Relaxed point defects in Zr2InN (P63/mmc)

Each is one defect in a periodic cell, named by the atoms that it adds and removes. Nearby atoms may have rearranged, and its site needn't be the most stable one. Unless it was free, the lattice is the bulk crystal's, which may come from another functional.

One interstitial Cl atom (ClIn18N18Zr36), relaxed in r2SCAN with the lattice free:
73
Lattice="4.9749 8.6168 0 4.9749 -8.6168 0 0 0 -14.9065" pbc="T T T"
Zr 4.98 -4.777 -13.703
Zr 3.329 -1.919 -13.703
Zr 6.635 -1.916 -13.655
Zr 4.985 0.948 -13.703
Zr 8.285 0.948 -13.703
Zr 1.66 0.956 -13.685
Zr 3.315 3.84 -13.703
Zr 4.965 6.698 -13.703
Zr 6.635 3.828 -13.622
In 4.452 -6.401 -11.181
In 6.635 -3.866 -11.181
In 3.431 -3.766 -11.181
In 1.66 -1.564 -11.181
In 4.946 -0.941 -11.181
In 8.324 -0.941 -11.181
Cl 1.66 0.956 -11.181
In 6.635 1.783 -11.181
In 3.842 2.216 -11.181
In 4.864 4.851 -11.181
Zr 4.98 -4.777 -8.66
Zr 3.329 -1.919 -8.66
Zr 6.635 -1.916 -8.707
Zr 4.985 0.948 -8.66
Zr 8.285 0.948 -8.66
Zr 1.66 0.956 -8.677
Zr 3.315 3.84 -8.66
Zr 6.635 3.828 -8.74
Zr 4.965 6.698 -8.66
N 4.984 -2.869 -7.421
N 8.285 -2.869 -7.421
N 0.015 0.007 -7.423
N 3.305 0.007 -7.423
N 6.635 -0.01 -7.421
N 1.66 2.856 -7.423
N 4.986 2.876 -7.432
N 8.284 2.876 -7.432
N 6.635 5.733 -7.432
Zr 4.976 -6.703 -6.192
Zr 3.309 -3.836 -6.191
Zr 6.635 -3.829 -6.192
Zr 1.66 -0.96 -6.192
Zr 4.978 -0.959 -6.192
Zr 8.292 -0.959 -6.192
Zr 3.319 1.914 -6.192
Zr 6.635 1.924 -6.192
Zr 4.986 4.781 -6.192
In 4.971 -4.79 -3.728
In 3.315 -1.92 -3.728
In 6.635 -1.916 -3.728
In 1.66 0.956 -3.728
In 4.978 0.961 -3.728
In 8.292 0.961 -3.728
In 3.323 3.827 -3.728
In 6.635 3.829 -3.728
In 4.98 6.697 -3.728
Zr 4.976 -6.703 -1.263
Zr 3.309 -3.836 -1.264
Zr 6.635 -3.829 -1.263
Zr 1.66 -0.96 -1.263
Zr 4.978 -0.959 -1.263
Zr 8.292 -0.959 -1.263
Zr 3.319 1.914 -1.263
Zr 6.635 1.924 -1.264
Zr 4.986 4.781 -1.264
N 4.984 -2.869 -0.034
N 8.285 -2.869 -0.034
N 0.015 0.007 -0.033
N 3.305 0.007 -0.033
N 6.635 -0.01 -0.034
N 1.66 2.856 -0.033
N 4.986 2.876 -0.024
N 8.284 2.876 -0.024
N 6.635 5.733 -0.024
